Relaxed surfaces of V5Mo2Pd2N6 (P3m1)

Miller indices refer to the conventional cell with roughly a = 2.8 Å, c = 22.8 Å. A slab's termination, or an adsorbate's site, needn't be the most stable one. Unless it was free, the lattice is the bulk crystal's, which may come from another functional.

A (0001) slab (2 Mo, 6 N, 2 Pd and 5 V atoms), relaxed in r2SCAN+rVV10 with the first 11 atoms held:
15
Lattice="2.7507 0 0 -1.3754 2.3822 0 0 0 35.009" pbc="T T F"
N 0 1.588 10.903
V 0 0 12.224
N 0 1.588 13.521
V 0 0 14.845
N 0 1.588 16.152
V 0 0 17.466
N 0 1.588 18.779
V 0 0 20.088
N 0 1.588 21.408
V 0 0 22.71
N 0 1.588 24.02
Pd 0 1.588 7.283
Mo 0 0 9.48
Mo 0 0 25.455
Pd 1.375 0.794 27.708

A (0001) slab with H added as an adsorbate (1 H, 8 Mo, 24 N, 8 Pd and 20 V atoms), relaxed in r2SCAN+rVV10 with the first 52 atoms held:
61
Lattice="5.5015 0 0 -2.7507 4.7644 0 0 0 35.009" pbc="T T F"
Pd 1.375 0.794 6.051
Pd 4.126 0.794 6.051
Pd 0 3.176 6.051
Pd 2.751 3.176 6.051
Mo 0 0 8.304
Mo 2.751 0 8.304
Mo -1.375 2.382 8.304
Mo 1.375 2.382 8.304
N 0 1.588 9.739
N 2.751 1.588 9.739
N -1.375 3.97 9.739
N 1.375 3.97 9.739
V 0 0 11.049
V 2.751 0 11.049
V -1.375 2.382 11.049
V 1.375 2.382 11.049
N 0 1.588 12.351
N 2.751 1.588 12.351
N -1.375 3.97 12.351
N 1.375 3.97 12.351
V 0 0 13.671
V 2.751 0 13.671
V -1.375 2.382 13.671
V 1.375 2.382 13.671
N 0 1.588 14.98
N 2.751 1.588 14.98
N -1.375 3.97 14.98
N 1.375 3.97 14.98
V 0 0 16.293
V 2.751 0 16.293
V -1.375 2.382 16.293
V 1.375 2.382 16.293
N 0 1.588 17.607
N 2.751 1.588 17.607
N -1.375 3.97 17.607
N 1.375 3.97 17.607
V 0 0 18.914
V 2.751 0 18.914
V -1.375 2.382 18.914
V 1.375 2.382 18.914
N 0 1.588 20.238
N 2.751 1.588 20.238
N -1.375 3.97 20.238
N 1.375 3.97 20.238
V 0 0 21.535
V 2.751 0 21.535
V -1.375 2.382 21.535
V 1.375 2.382 21.535
N 0 1.588 22.856
N 2.751 1.588 22.856
N -1.375 3.97 22.856
N 1.375 3.97 22.856
Mo 0 0 24.279
Mo 2.751 0.003 24.268
Mo 1.378 2.381 24.268
Mo 4.123 2.381 24.268
Pd 2.751 1.588 26.449
Pd 0 1.59 26.494
Pd -1.374 3.969 26.494
Pd 1.374 3.969 26.494
H 0 0 27.431

A (0001) slab with H added as an adsorbate (1 H, 8 Mo, 24 N, 8 Pd and 20 V atoms), relaxed in r2SCAN+rVV10 with the first 52 atoms held:
61
Lattice="5.5015 0 0 -2.7507 4.7644 0 0 0 35.009" pbc="T T F"
Pd 1.375 0.794 6.051
Pd 4.126 0.794 6.051
Pd 0 3.176 6.051
Pd 2.751 3.176 6.051
Mo 0 0 8.304
Mo 2.751 0 8.304
Mo -1.375 2.382 8.304
Mo 1.375 2.382 8.304
N 0 1.588 9.739
N 2.751 1.588 9.739
N -1.375 3.97 9.739
N 1.375 3.97 9.739
V 0 0 11.049
V 2.751 0 11.049
V -1.375 2.382 11.049
V 1.375 2.382 11.049
N 0 1.588 12.351
N 2.751 1.588 12.351
N -1.375 3.97 12.351
N 1.375 3.97 12.351
V 0 0 13.671
V 2.751 0 13.671
V -1.375 2.382 13.671
V 1.375 2.382 13.671
N 0 1.588 14.98
N 2.751 1.588 14.98
N -1.375 3.97 14.98
N 1.375 3.97 14.98
V 0 0 16.293
V 2.751 0 16.293
V -1.375 2.382 16.293
V 1.375 2.382 16.293
N 0 1.588 17.607
N 2.751 1.588 17.607
N -1.375 3.97 17.607
N 1.375 3.97 17.607
V 0 0 18.914
V 2.751 0 18.914
V -1.375 2.382 18.914
V 1.375 2.382 18.914
N 0 1.588 20.238
N 2.751 1.588 20.238
N -1.375 3.97 20.238
N 1.375 3.97 20.238
V 0 0 21.535
V 2.751 0 21.535
V -1.375 2.382 21.535
V 1.375 2.382 21.535
N 0 1.588 22.856
N 2.751 1.588 22.856
N -1.375 3.97 22.856
N 1.375 3.97 22.856
Mo -1.375 2.382 24.256
Mo 1.375 2.383 24.276
Mo 0.001 4.764 24.276
Mo 2.75 4.764 24.276
Pd 0.005 1.585 26.481
Pd 2.746 1.585 26.481
Pd -1.375 3.976 26.481
Pd 1.375 3.97 26.456
H 1.375 0.794 27.461

A (0001) slab with H added as an adsorbate (1 H, 8 Mo, 24 N, 8 Pd and 20 V atoms), relaxed in r2SCAN+rVV10 with the first 52 atoms held:
61
Lattice="5.5015 0 0 -2.7507 4.7644 0 0 0 35.009" pbc="T T F"
Pd 0 1.588 6.033
Pd 2.751 1.588 6.033
Pd -1.375 3.97 6.033
Pd 1.375 3.97 6.033
Mo 0 0 8.23
Mo 2.751 0 8.23
Mo -1.375 2.382 8.23
Mo 1.375 2.382 8.23
N 0 1.588 9.653
N 2.751 1.588 9.653
N -1.375 3.97 9.653
N 1.375 3.97 9.653
V 0 0 10.974
V 2.751 0 10.974
V -1.375 2.382 10.974
V 1.375 2.382 10.974
N 0 1.588 12.271
N 2.751 1.588 12.271
N -1.375 3.97 12.271
N 1.375 3.97 12.271
V 0 0 13.595
V 2.751 0 13.595
V -1.375 2.382 13.595
V 1.375 2.382 13.595
N 0 1.588 14.902
N 2.751 1.588 14.902
N -1.375 3.97 14.902
N 1.375 3.97 14.902
V 0 0 16.216
V 2.751 0 16.216
V -1.375 2.382 16.216
V 1.375 2.382 16.216
N 0 1.588 17.529
N 2.751 1.588 17.529
N -1.375 3.97 17.529
N 1.375 3.97 17.529
V 0 0 18.838
V 2.751 0 18.838
V -1.375 2.382 18.838
V 1.375 2.382 18.838
N 0 1.588 20.158
N 2.751 1.588 20.158
N -1.375 3.97 20.158
N 1.375 3.97 20.158
V 0 0 21.46
V 2.751 0 21.46
V -1.375 2.382 21.46
V 1.375 2.382 21.46
N 0 1.588 22.77
N 2.751 1.588 22.77
N -1.375 3.97 22.77
N 1.375 3.97 22.77
Mo 2.752 0.001 24.206
Mo 5.5 0.001 24.206
Mo 1.375 2.382 24.176
Mo 4.126 2.381 24.206
Pd 1.376 0.808 26.486
Pd 4.126 0.794 26.455
Pd 0.012 3.17 26.486
Pd 2.739 3.17 26.486
H -1.375 3.97 27.356

A (0001) slab with H added as an adsorbate (1 H, 8 Mo, 24 N, 8 Pd and 20 V atoms), relaxed in r2SCAN+rVV10 with the first 52 atoms held:
61
Lattice="5.5015 0 0 -2.7507 4.7644 0 0 0 35.009" pbc="T T F"
Pd 1.375 0.794 6.051
Pd 4.126 0.794 6.051
Pd 0 3.176 6.051
Pd 2.751 3.176 6.051
Mo 0 0 8.304
Mo 2.751 0 8.304
Mo -1.375 2.382 8.304
Mo 1.375 2.382 8.304
N 0 1.588 9.739
N 2.751 1.588 9.739
N -1.375 3.97 9.739
N 1.375 3.97 9.739
V 0 0 11.049
V 2.751 0 11.049
V -1.375 2.382 11.049
V 1.375 2.382 11.049
N 0 1.588 12.351
N 2.751 1.588 12.351
N -1.375 3.97 12.351
N 1.375 3.97 12.351
V 0 0 13.671
V 2.751 0 13.671
V -1.375 2.382 13.671
V 1.375 2.382 13.671
N 0 1.588 14.98
N 2.751 1.588 14.98
N -1.375 3.97 14.98
N 1.375 3.97 14.98
V 0 0 16.293
V 2.751 0 16.293
V -1.375 2.382 16.293
V 1.375 2.382 16.293
N 0 1.588 17.607
N 2.751 1.588 17.607
N -1.375 3.97 17.607
N 1.375 3.97 17.607
V 0 0 18.914
V 2.751 0 18.914
V -1.375 2.382 18.914
V 1.375 2.382 18.914
N 0 1.588 20.238
N 2.751 1.588 20.238
N -1.375 3.97 20.238
N 1.375 3.97 20.238
V 0 0 21.535
V 2.751 0 21.535
V -1.375 2.382 21.535
V 1.375 2.382 21.535
N 0 1.588 22.856
N 2.751 1.588 22.856
N -1.375 3.97 22.856
N 1.375 3.97 22.856
Mo 2.751 0 24.284
Mo 1.395 2.393 24.27
Mo 4.107 2.393 24.27
Mo 2.751 4.742 24.27
Pd 0 1.588 26.448
Pd 2.751 1.587 26.474
Pd -1.374 3.971 26.474
Pd 1.374 3.971 26.474
H 0 1.588 28.04

A (0001) slab (8 Mo, 24 N, 8 Pd and 20 V atoms), relaxed in HSE06+D4 with the first 52 atoms held:
60
Lattice="5.5015 0 0 -2.7507 4.7644 0 0 0 35.009" pbc="T T F"
Pd 1.375 0.794 6.051
Pd 4.126 0.794 6.051
Pd 0 3.176 6.051
Pd 2.751 3.176 6.051
Mo 0 0 8.304
Mo 2.751 0 8.304
Mo -1.375 2.382 8.304
Mo 1.375 2.382 8.304
N 0 1.588 9.739
N 2.751 1.588 9.739
N -1.375 3.97 9.739
N 1.375 3.97 9.739
V 0 0 11.049
V 2.751 0 11.049
V -1.375 2.382 11.049
V 1.375 2.382 11.049
N 0 1.588 12.351
N 2.751 1.588 12.351
N -1.375 3.97 12.351
N 1.375 3.97 12.351
V 0 0 13.671
V 2.751 0 13.671
V -1.375 2.382 13.671
V 1.375 2.382 13.671
N 0 1.588 14.98
N 2.751 1.588 14.98
N -1.375 3.97 14.98
N 1.375 3.97 14.98
V 0 0 16.293
V 2.751 0 16.293
V -1.375 2.382 16.293
V 1.375 2.382 16.293
N 0 1.588 17.607
N 2.751 1.588 17.607
N -1.375 3.97 17.607
N 1.375 3.97 17.607
V 0 0 18.914
V 2.751 0 18.914
V -1.375 2.382 18.914
V 1.375 2.382 18.914
N 0 1.588 20.238
N 2.751 1.588 20.238
N -1.375 3.97 20.238
N 1.375 3.97 20.238
V 0 0 21.535
V 2.751 0 21.535
V -1.375 2.382 21.535
V 1.375 2.382 21.535
N 0 1.588 22.856
N 2.751 1.588 22.856
N -1.375 3.97 22.856
N 1.375 3.97 22.856
Mo 0 0 24.249
Mo 2.751 0 24.249
Mo -1.375 2.382 24.249
Mo 1.375 2.382 24.249
Pd 0 1.588 26.416
Pd 2.751 1.588 26.416
Pd -1.375 3.97 26.416
Pd 1.375 3.97 26.416

A (0001) slab with H added as an adsorbate (1 H, 8 Mo, 24 N, 8 Pd and 20 V atoms), relaxed in HSE06+D4 with the first 52 atoms held:
61
Lattice="5.5015 0 0 -2.7507 4.7644 0 0 0 35.009" pbc="T T F"
Pd 1.375 0.794 6.051
Pd 4.126 0.794 6.051
Pd 0 3.176 6.051
Pd 2.751 3.176 6.051
Mo 0 0 8.304
Mo 2.751 0 8.304
Mo -1.375 2.382 8.304
Mo 1.375 2.382 8.304
N 0 1.588 9.739
N 2.751 1.588 9.739
N -1.375 3.97 9.739
N 1.375 3.97 9.739
V 0 0 11.049
V 2.751 0 11.049
V -1.375 2.382 11.049
V 1.375 2.382 11.049
N 0 1.588 12.351
N 2.751 1.588 12.351
N -1.375 3.97 12.351
N 1.375 3.97 12.351
V 0 0 13.671
V 2.751 0 13.671
V -1.375 2.382 13.671
V 1.375 2.382 13.671
N 0 1.588 14.98
N 2.751 1.588 14.98
N -1.375 3.97 14.98
N 1.375 3.97 14.98
V 0 0 16.293
V 2.751 0 16.293
V -1.375 2.382 16.293
V 1.375 2.382 16.293
N 0 1.588 17.607
N 2.751 1.588 17.607
N -1.375 3.97 17.607
N 1.375 3.97 17.607
V 0 0 18.914
V 2.751 0 18.914
V -1.375 2.382 18.914
V 1.375 2.382 18.914
N 0 1.588 20.238
N 2.751 1.588 20.238
N -1.375 3.97 20.238
N 1.375 3.97 20.238
V 0 0 21.535
V 2.751 0 21.535
V -1.375 2.382 21.535
V 1.375 2.382 21.535
N 0 1.588 22.856
N 2.751 1.588 22.856
N -1.375 3.97 22.856
N 1.375 3.97 22.856
Mo 2.751 0.001 24.235
Mo 1.377 2.381 24.235
Mo 4.125 2.381 24.235
Mo 0 0 24.253
Pd 0 1.589 26.441
Pd 2.751 1.588 26.403
Pd -1.374 3.97 26.441
Pd 1.374 3.97 26.441
H 0 0 27.33

A (0001) slab with H added as an adsorbate (1 H, 8 Mo, 24 N, 8 Pd and 20 V atoms), relaxed in HSE06+D4 with the first 52 atoms held:
61
Lattice="5.5015 0 0 -2.7507 4.7644 0 0 0 35.009" pbc="T T F"
Pd 1.375 0.794 6.051
Pd 4.126 0.794 6.051
Pd 0 3.176 6.051
Pd 2.751 3.176 6.051
Mo 0 0 8.304
Mo 2.751 0 8.304
Mo -1.375 2.382 8.304
Mo 1.375 2.382 8.304
N 0 1.588 9.739
N 2.751 1.588 9.739
N -1.375 3.97 9.739
N 1.375 3.97 9.739
V 0 0 11.049
V 2.751 0 11.049
V -1.375 2.382 11.049
V 1.375 2.382 11.049
N 0 1.588 12.351
N 2.751 1.588 12.351
N -1.375 3.97 12.351
N 1.375 3.97 12.351
V 0 0 13.671
V 2.751 0 13.671
V -1.375 2.382 13.671
V 1.375 2.382 13.671
N 0 1.588 14.98
N 2.751 1.588 14.98
N -1.375 3.97 14.98
N 1.375 3.97 14.98
V 0 0 16.293
V 2.751 0 16.293
V -1.375 2.382 16.293
V 1.375 2.382 16.293
N 0 1.588 17.607
N 2.751 1.588 17.607
N -1.375 3.97 17.607
N 1.375 3.97 17.607
V 0 0 18.914
V 2.751 0 18.914
V -1.375 2.382 18.914
V 1.375 2.382 18.914
N 0 1.588 20.238
N 2.751 1.588 20.238
N -1.375 3.97 20.238
N 1.375 3.97 20.238
V 0 0 21.535
V 2.751 0 21.535
V -1.375 2.382 21.535
V 1.375 2.382 21.535
N 0 1.588 22.856
N 2.751 1.588 22.856
N -1.375 3.97 22.856
N 1.375 3.97 22.856
Mo -1.375 2.382 24.219
Mo 1.375 2.383 24.246
Mo 0.001 4.764 24.246
Mo 2.75 4.764 24.246
Pd 0.005 1.585 26.428
Pd 2.746 1.585 26.428
Pd -1.375 3.976 26.428
Pd 1.375 3.97 26.416
H 1.375 0.794 27.351
